Relaxed structures from a DFT study of an adlayer of dmbd on Ru(0001)

They can include metastable forms and reference structures, such as a clean host or a free molecule. Learned potentials proposed many of the starting structures, and made any amorphous part.

A slab (C42H70Ru100), relaxed in rev-vdW-DF2 with the first 50 atoms held:
212
Lattice="13.5531 0 0 -6.7765 11.7373 0 0 0 25" pbc="T T F"
Ru 0 1.565 6
Ru 2.711 1.565 6
Ru 5.421 1.565 6
Ru 8.132 1.565 6
Ru 10.842 1.565 6
Ru -1.355 3.912 6
Ru 1.355 3.912 6
Ru 4.066 3.912 6
Ru 6.777 3.912 6
Ru 9.487 3.912 6
Ru -2.711 6.26 6
Ru 0 6.26 6
Ru 2.711 6.26 6
Ru 5.421 6.26 6
Ru 8.132 6.26 6
Ru -4.066 8.607 6
Ru -1.355 8.607 6
Ru 1.355 8.607 6
Ru 4.066 8.607 6
Ru 6.776 8.607 6
Ru -5.421 10.955 6
Ru -2.711 10.955 6
Ru 0 10.955 6
Ru 2.711 10.955 6
Ru 5.421 10.955 6
Ru 1.355 0.782 8.138
Ru 4.066 0.782 8.138
Ru 6.777 0.782 8.138
Ru 9.487 0.782 8.138
Ru 12.198 0.782 8.138
Ru 0 3.13 8.138
Ru 2.711 3.13 8.138
Ru 5.421 3.13 8.138
Ru 8.132 3.13 8.138
Ru 10.843 3.13 8.138
Ru -1.355 5.477 8.138
Ru 1.355 5.477 8.138
Ru 4.066 5.477 8.138
Ru 6.777 5.477 8.138
Ru 9.487 5.477 8.138
Ru -2.711 7.825 8.138
Ru 0 7.825 8.138
Ru 2.711 7.825 8.138
Ru 5.421 7.825 8.138
Ru 8.132 7.825 8.138
Ru -4.066 10.172 8.138
Ru -1.355 10.172 8.138
Ru 1.355 10.172 8.138
Ru 4.066 10.172 8.138
Ru 6.777 10.172 8.138
Ru -0.003 1.55 10.223
Ru 10.824 1.544 10.25
Ru -1.371 3.937 10.238
Ru 5.422 6.245 10.243
Ru 2.708 10.985 10.247
Ru 5.428 10.963 10.245
Ru 2.697 1.57 10.312
Ru 5.419 1.592 10.261
Ru 8.154 1.561 10.277
Ru 1.403 3.925 10.274
Ru 4.062 3.887 10.255
Ru 6.748 3.893 10.28
Ru 9.47 3.92 10.264
Ru 0.019 6.249 10.266
Ru -2.713 6.274 10.282
Ru 2.716 6.262 10.259
Ru 8.151 6.256 10.27
Ru -4.058 8.625 10.283
Ru -1.373 8.598 10.266
Ru 1.389 8.6 10.264
Ru 4.074 8.604 10.258
Ru 6.783 8.635 10.277
Ru -5.419 10.943 10.313
Ru -2.722 10.932 10.266
Ru -0.003 10.948 10.265
Ru 0.002 3.159 12.222
Ru 6.787 0.743 12.294
Ru 12.183 0.741 12.296
Ru 4.081 0.788 12.312
Ru 8.095 3.137 12.309
Ru 10.829 3.114 12.267
Ru -1.33 5.486 12.319
Ru 4.053 5.48 12.303
Ru 6.806 5.498 12.294
Ru 5.414 7.811 12.344
Ru 8.144 7.799 12.323
Ru 0.061 7.855 12.289
Ru 1.417 10.23 12.259
Ru 4.079 10.185 12.309
Ru 1.28 0.757 12.444
Ru 1.307 5.473 12.396
Ru 9.494 5.503 12.381
Ru -2.68 7.798 12.425
Ru 2.666 7.799 12.385
Ru -3.963 10.19 12.446
Ru -1.326 10.202 12.35
Ru 2.703 3.032 12.522
Ru 6.776 10.13 12.555
Ru 5.471 3.266 12.697
Ru 9.559 0.866 12.798
C -0.028 1.807 13.896
H -0.221 2.955 14.018
C 6.75 7.045 14.046
H 0.342 8.346 14.038
H 11.12 3.086 14.059
H 4.7 5.661 14.098
H 6.62 0.122 14.172
H 3.664 0.711 14.189
H 7.871 2.789 14.203
C 1.475 8.089 14.202
H 4.318 10.038 14.166
C 5.405 10.429 14.203
H 12.592 1.354 14.313
C 3.616 1.852 14.256
C 10.263 2.299 14.298
C 6.742 2.782 14.346
C 4.712 4.531 14.314
H -0.691 5.18 14.338
H 7.797 7.449 14.26
C -0.648 10.829 14.252
C 0.45 5.278 14.38
C 5.713 8.008 14.418
H 1.854 9.096 14.443
H 3.652 4.293 14.467
C 9.397 5.38 14.541
H 6.717 6.025 14.488
C -2.13 7.629 14.535
H 0.249 10.238 14.516
C 1.158 1.384 14.606
H 6.595 1.712 14.588
H 9.457 2.983 14.605
H 10.323 4.784 14.587
H -1.244 6.973 14.606
C 6.292 9.371 14.606
C -3.76 10.266 14.616
C 2.32 2.326 14.676
H 0.726 4.258 14.665
H -1.727 8.633 14.731
H 8.547 4.716 14.755
H -4.022 9.215 14.841
H 2.402 10.642 14.825
H -4.68 10.842 14.758
H 5.375 11.361 14.765
C 2.522 11.732 14.772
H 4.454 2.209 14.858
H 8.31 0.421 15.014
H 3.963 6.901 15.193
C 4.617 7.746 15.424
C 1.37 7.345 15.484
H 3.967 8.629 15.473
C -1.439 10.929 15.511
C 10.742 1.707 15.59
C 6.472 3.512 15.616
C 5.427 4.364 15.623
C 0.778 6.132 15.561
C 9.511 6.381 15.622
C -2.767 10.713 15.65
C -3.035 7.287 15.669
C 10.242 0.481 15.829
H 2.588 4.231 15.787
H -0.033 0.062 15.86
C 0.803 0.757 15.94
C 2.307 3.186 15.943
C 7.073 9.385 15.907
H 7.651 8.457 16.013
H -5.788 10.205 16.023
H -1.202 3.049 16.097
H 1.641 0.274 16.434
H 1.314 3.208 16.398
H 5.042 7.601 16.432
C 11.441 2.619 16.549
H 2.165 9.067 16.549
H 0.423 11.521 16.468
H 0.458 1.552 16.622
H 8.337 3.096 16.623
H 7.689 5.719 16.563
H 3.002 2.764 16.691
C -0.607 11.26 16.738
C 7.253 3.088 16.828
H 10.795 3.482 16.799
H -0.272 4.72 16.833
H 3.946 5.478 16.77
C 8.669 6.121 16.85
C 1.671 8.11 16.753
H 6.357 9.43 16.751
C 4.904 4.966 16.909
C 0.372 5.603 16.922
H -1.769 8.514 16.93
H 4.04 10.422 16.868
C -2.621 7.829 17.021
H 7.001 2.051 17.104
C -3.306 10.887 17.066
C 3.64 11.427 17.089
H -4.287 10.421 17.205
H 3.389 0.219 17.331
H 5.746 0.359 17.317
H 5.609 5.698 17.337
H 0.739 8.339 17.301
H 2.31 7.537 17.446
H -0.547 10.4 17.431
H 11.727 2.125 17.488
H 1.24 5.323 17.545
H 9.143 5.371 17.513
H -0.188 6.363 17.488
H 8.509 7.023 17.458
H -3.432 8.356 17.543
H 2.673 11.273 17.6
H 7.072 3.726 17.702
H 4.756 4.182 17.669
H -2.321 6.998 17.685
H 11.102 0.171 17.8
H -2.636 10.442 17.813

A slab (C42H70Ru100), relaxed in rev-vdW-DF2 with the first 50 atoms held:
212
Lattice="13.5531 0 0 -6.7765 11.7373 0 0 0 25" pbc="T T F"
Ru 0 1.565 6
Ru 2.711 1.565 6
Ru 5.421 1.565 6
Ru 8.132 1.565 6
Ru 10.842 1.565 6
Ru -1.355 3.912 6
Ru 1.355 3.912 6
Ru 4.066 3.912 6
Ru 6.777 3.912 6
Ru 9.487 3.912 6
Ru -2.711 6.26 6
Ru 0 6.26 6
Ru 2.711 6.26 6
Ru 5.421 6.26 6
Ru 8.132 6.26 6
Ru -4.066 8.607 6
Ru -1.355 8.607 6
Ru 1.355 8.607 6
Ru 4.066 8.607 6
Ru 6.776 8.607 6
Ru -5.421 10.955 6
Ru -2.711 10.955 6
Ru 0 10.955 6
Ru 2.711 10.955 6
Ru 5.421 10.955 6
Ru 1.355 0.782 8.138
Ru 4.066 0.782 8.138
Ru 6.777 0.782 8.138
Ru 9.487 0.782 8.138
Ru 12.198 0.782 8.138
Ru 0 3.13 8.138
Ru 2.711 3.13 8.138
Ru 5.421 3.13 8.138
Ru 8.132 3.13 8.138
Ru 10.843 3.13 8.138
Ru -1.355 5.477 8.138
Ru 1.355 5.477 8.138
Ru 4.066 5.477 8.138
Ru 6.777 5.477 8.138
Ru 9.487 5.477 8.138
Ru -2.711 7.825 8.138
Ru 0 7.825 8.138
Ru 2.711 7.825 8.138
Ru 5.421 7.825 8.138
Ru 8.132 7.825 8.138
Ru -4.066 10.172 8.138
Ru -1.355 10.172 8.138
Ru 1.355 10.172 8.138
Ru 4.066 10.172 8.138
Ru 6.777 10.172 8.138
Ru 0.015 1.543 10.25
Ru 10.823 1.549 10.25
Ru 5.414 6.252 10.249
Ru 0.002 10.968 10.212
Ru 2.708 10.984 10.234
Ru 5.406 10.963 10.237
Ru 2.728 1.565 10.306
Ru 5.396 1.596 10.273
Ru 8.169 1.575 10.25
Ru -1.365 3.924 10.258
Ru 1.386 3.913 10.282
Ru 4.052 3.882 10.265
Ru 6.739 3.887 10.299
Ru 9.476 3.924 10.267
Ru 8.149 6.25 10.268
Ru -2.718 6.269 10.289
Ru 0.01 6.251 10.266
Ru 2.709 6.263 10.266
Ru -4.045 8.611 10.273
Ru -1.359 8.598 10.277
Ru 1.385 8.601 10.265
Ru 4.07 8.596 10.262
Ru 6.77 8.627 10.261
Ru -5.425 10.953 10.279
Ru -2.696 10.965 10.3
Ru 1.398 10.227 12.247
Ru 12.184 0.745 12.298
Ru 6.777 0.813 12.252
Ru 0.007 3.097 12.268
Ru 8.104 3.143 12.3
Ru 10.818 3.12 12.28
Ru -1.331 5.489 12.322
Ru 4.03 5.466 12.307
Ru 6.801 5.497 12.288
Ru 0.063 7.838 12.315
Ru 8.137 7.807 12.295
Ru -4.065 10.191 12.335
Ru 4.031 10.181 12.305
Ru 1.247 0.807 12.396
Ru 1.284 5.456 12.384
Ru 9.483 5.489 12.412
Ru -2.759 7.813 12.406
Ru 2.666 7.788 12.392
Ru 5.423 7.825 12.369
Ru -1.348 10.115 12.382
Ru 6.737 10.168 12.439
Ru 2.689 3.051 12.459
Ru 4.095 0.71 12.551
Ru 5.439 3.235 12.731
Ru 9.579 0.841 12.848
C -0.048 10.999 13.793
H 6.882 0.385 14.022
C 0.015 1.632 14.133
H -0.252 2.76 14.062
H 10.953 3.183 14.08
H 5.324 5.681 14.107
C 6.906 7.195 14.051
H 0.406 8.219 14.086
H 0.879 10.472 14.147
C 5.337 10.488 14.14
H 7.594 3.56 14.17
H 7.967 7.632 14.199
H 4.312 9.969 14.156
H -3.893 10.286 14.214
C -3.594 11.403 14.236
H 12.526 1.246 14.28
C 10.154 2.323 14.292
C 4.833 4.704 14.291
H 3.728 4.952 14.284
C 0.28 5.29 14.315
H -0.832 5.618 14.251
C 1.549 7.969 14.257
C 6.702 2.883 14.444
C 5.874 8.133 14.447
H 9.234 2.902 14.456
H 6.953 6.209 14.542
H 1.92 8.965 14.54
C 6.356 9.54 14.477
C -1.207 10.549 14.536
H 7.149 1.901 14.623
C 2.573 2.992 14.647
H 0.181 4.239 14.605
C -2.7 7.858 14.6
H 10.56 5.146 14.656
C 9.481 5.381 14.652
H -1.824 7.184 14.671
H -2.336 8.871 14.699
H 5.254 11.412 14.706
C -2.242 11.616 14.665
H 2.418 0.244 14.763
H 2.282 4.054 14.767
H 3.633 2.954 14.915
H 8.936 4.474 14.922
H 2.693 10.627 14.91
C 2.599 11.723 14.865
H 8.326 0.199 15.143
H 4.273 6.935 15.347
C 0.662 1.578 15.473
C 0.824 5.97 15.53
C 1.476 7.157 15.499
C 4.857 7.842 15.52
H 8.202 9.122 15.454
C 7.37 9.826 15.542
H -5.789 10.84 15.477
H 4.145 8.673 15.587
C 10.551 1.888 15.669
C 1.831 2.234 15.682
C 6.232 3.422 15.748
C 5.228 4.32 15.682
C 9.204 6.396 15.679
C -3.649 7.561 15.682
H -0.511 8.793 15.699
H 4.421 1.744 15.791
C -0.811 9.837 15.842
C 4.812 0.734 15.869
C 10.16 0.635 15.955
H 5.893 0.797 16.04
H -1.58 3.412 16.245
H 0.045 10.37 16.295
H 12.649 0.369 16.397
H 7.494 5.34 16.426
H 5.354 7.765 16.506
H 6.922 9.689 16.547
C 11.048 2.938 16.614
H 2.293 8.834 16.618
H -3.591 9.535 16.611
H -1.619 9.845 16.575
C -0.017 0.945 16.665
H 10.305 3.749 16.698
H 0.366 4.226 16.722
H 3.58 5.252 16.728
H 4.376 0.264 16.77
H 7.797 2.389 16.827
C 0.494 5.309 16.846
C 8.256 6.036 16.791
C 1.893 7.827 16.794
C 4.622 4.948 16.906
C -3.646 8.471 16.888
C 6.864 2.941 17.031
C 2.361 2.295 17.1
H 0.667 0.28 17.213
H 3.31 2.832 17.154
H -0.459 5.706 17.248
H 5.182 5.839 17.231
H 7.736 6.912 17.209
H 3.997 10.717 17.191
H 2.66 7.254 17.34
C 3.456 11.677 17.281
H -0.327 1.717 17.387
H 2.515 1.292 17.53
H 1.032 7.936 17.475
H -4.528 8.341 17.528
H -2.761 8.255 17.515
H 6.193 2.259 17.582
H 11.237 2.547 17.622
H 1.263 5.475 17.615
H 8.782 5.54 17.628
H 2.442 11.427 17.644
H 7.107 3.763 17.718
H 1.65 2.808 17.77
H 4.638 4.246 17.753
H 10.732 0.537 18.056

A slab (C42H70Ru100), relaxed in rev-vdW-DF2 with the first 50 atoms held:
212
Lattice="13.5531 0 0 -6.7765 11.7373 0 0 0 25" pbc="T T F"
Ru 0 1.565 6
Ru 2.711 1.565 6
Ru 5.421 1.565 6
Ru 8.132 1.565 6
Ru 10.842 1.565 6
Ru -1.355 3.912 6
Ru 1.355 3.912 6
Ru 4.066 3.912 6
Ru 6.777 3.912 6
Ru 9.487 3.912 6
Ru -2.711 6.26 6
Ru 0 6.26 6
Ru 2.711 6.26 6
Ru 5.421 6.26 6
Ru 8.132 6.26 6
Ru -4.066 8.607 6
Ru -1.355 8.607 6
Ru 1.355 8.607 6
Ru 4.066 8.607 6
Ru 6.776 8.607 6
Ru -5.421 10.955 6
Ru -2.711 10.955 6
Ru 0 10.955 6
Ru 2.711 10.955 6
Ru 5.421 10.955 6
Ru 1.355 0.782 8.138
Ru 4.066 0.782 8.138
Ru 6.777 0.782 8.138
Ru 9.487 0.782 8.138
Ru 12.198 0.782 8.138
Ru 0 3.13 8.138
Ru 2.711 3.13 8.138
Ru 5.421 3.13 8.138
Ru 8.132 3.13 8.138
Ru 10.843 3.13 8.138
Ru -1.355 5.477 8.138
Ru 1.355 5.477 8.138
Ru 4.066 5.477 8.138
Ru 6.777 5.477 8.138
Ru 9.487 5.477 8.138
Ru -2.711 7.825 8.138
Ru 0 7.825 8.138
Ru 2.711 7.825 8.138
Ru 5.421 7.825 8.138
Ru 8.132 7.825 8.138
Ru -4.066 10.172 8.138
Ru -1.355 10.172 8.138
Ru 1.355 10.172 8.138
Ru 4.066 10.172 8.138
Ru 6.777 10.172 8.138
Ru 4.055 3.876 10.233
Ru 2.692 6.251 10.246
Ru 5.415 6.277 10.247
Ru -0.006 10.943 10.246
Ru 10.828 1.549 10.268
Ru 0.013 1.581 10.263
Ru 2.727 1.593 10.264
Ru 5.414 1.577 10.257
Ru 8.142 1.551 10.263
Ru -1.342 3.904 10.277
Ru 1.365 3.925 10.27
Ru 6.745 3.889 10.28
Ru 9.48 3.916 10.273
Ru 0.014 6.245 10.288
Ru -2.715 6.274 10.286
Ru 8.133 6.259 10.259
Ru -4.046 8.594 10.29
Ru -1.363 8.592 10.282
Ru 1.347 8.591 10.254
Ru 4.089 8.611 10.269
Ru 6.776 8.608 10.283
Ru -5.436 10.942 10.265
Ru -2.69 10.947 10.282
Ru 5.426 10.94 10.259
Ru 2.728 10.963 10.263
Ru 1.376 0.765 12.286
Ru 6.76 0.751 12.265
Ru 12.214 0.793 12.3
Ru 8.118 3.092 12.288
Ru 10.809 3.146 12.287
Ru 4.051 5.444 12.251
Ru -1.373 5.475 12.331
Ru 6.739 5.503 12.281
Ru 2.716 7.769 12.265
Ru 8.163 7.801 12.346
Ru 4.002 10.148 12.348
Ru -4.085 10.194 12.306
Ru 1.377 10.16 12.299
Ru 9.502 0.772 12.417
Ru -0.033 3.073 12.375
Ru 2.619 3.084 12.408
Ru 9.488 5.42 12.35
Ru 0.041 7.776 12.422
Ru 5.485 7.843 12.393
Ru -1.365 10.138 12.444
Ru 6.753 10.183 12.39
Ru 4.072 0.757 12.451
Ru 1.362 5.436 12.546
Ru -2.825 7.813 12.474
Ru 5.523 3.191 12.615
H 6.244 5.53 14.026
H 12.135 1.204 14.134
C 5.313 4.773 14.051
H 4.463 5.53 14.07
C -1.185 7.003 14.051
H 1.881 9.694 14.092
C -0.253 10.936 14.121
C -3.845 11.654 14.102
H 6.806 0.281 14.162
C -0.793 2.198 14.177
H 7.968 2.76 14.191
H -1.506 5.899 14.203
H 8.299 7.41 14.242
C 3.015 9.689 14.204
H -4.113 10.545 14.204
C 6.836 2.775 14.316
H 8.384 4.832 14.423
C 9.495 4.76 14.414
C 2.3 6.057 14.416
H 2.734 7.066 14.437
H 3.168 8.612 14.373
H 4.934 8.775 14.446
C 4.305 0.18 14.521
H -1.627 2.871 14.501
C 2.312 2.851 14.53
C 0.167 7.244 14.52
H -1.988 7.601 14.491
C -4.161 7.721 14.452
C -1.625 10.689 14.502
H 2.119 0.488 14.576
C 9.479 0.907 14.607
H 6.627 1.73 14.562
H 9.742 3.696 14.558
C 0.9 5.953 14.624
C 5.6 7.924 14.605
C 6.628 10.549 14.567
H 5.527 10.661 14.582
H 3.306 2.435 14.708
H 0.528 10.431 14.683
H 8.432 1.161 14.832
H 10.023 1.844 14.832
H 2.412 3.898 14.818
H -4.236 8.761 14.773
H -6.501 11.54 14.76
H 5.025 7.054 14.933
H 2.938 5.365 14.955
C 0.051 1.983 15.395
H -0.518 4.474 15.411
C 1.366 2.262 15.533
C 5.496 4.356 15.484
C 9.995 5.538 15.544
C 3.268 10.354 15.516
C 6.522 3.493 15.59
C -3.701 6.891 15.607
C 6.571 8.321 15.622
H -1.717 8.792 15.612
C 7.041 9.609 15.619
H 4.578 2.048 15.717
C 0.331 5.086 15.732
C 0.531 8.094 15.732
H 0.357 9.164 15.658
C -1.956 9.844 15.704
C 3.067 11.678 15.687
C 4.653 0.962 15.783
H -3.025 9.936 15.916
H 1.59 7.947 15.969
H 5.688 0.73 16.072
H 1.079 4.431 16.177
H 12.068 0.77 16.273
H 7.064 6.343 16.343
H 3.71 8.422 16.422
H -4.906 10.828 16.433
H 10.745 3.733 16.451
H -0.03 5.746 16.539
H 4.453 5.979 16.506
H 4.017 0.623 16.615
C -0.774 1.551 16.58
C 4.701 4.916 16.625
H -0.039 7.755 16.617
H -1.422 10.215 16.6
H 8.303 3.007 16.663
H 3.743 4.38 16.721
C 10.501 4.764 16.736
C 6.838 7.349 16.736
C 3.574 9.472 16.713
C 7.224 3.093 16.848
C -5.756 10.214 16.773
C 1.939 2.197 16.947
H -1.365 2.397 16.973
H 2.954 2.603 16.99
C -3.396 7.517 16.954
H -3.721 8.554 17.028
C 9.76 0.503 17.092
H 9.915 1.589 17.106
H 6.89 2.106 17.215
H -2.158 5.213 17.195
H -2.318 7.491 17.193
H 4.505 9.785 17.215
H 1.984 1.17 17.343
H 7.129 10.901 17.32
H -0.184 1.159 17.416
H 5.949 7.252 17.383
H 7.668 7.648 17.381
H 8.753 0.314 17.512
H 9.733 4.711 17.53
H -5.391 9.484 17.503
H 2.766 9.51 17.464
H 5.234 4.797 17.579
H 1.321 2.78 17.65
H 7.073 3.82 17.66
H 10.483 0.049 17.785
H -3.895 6.954 17.758
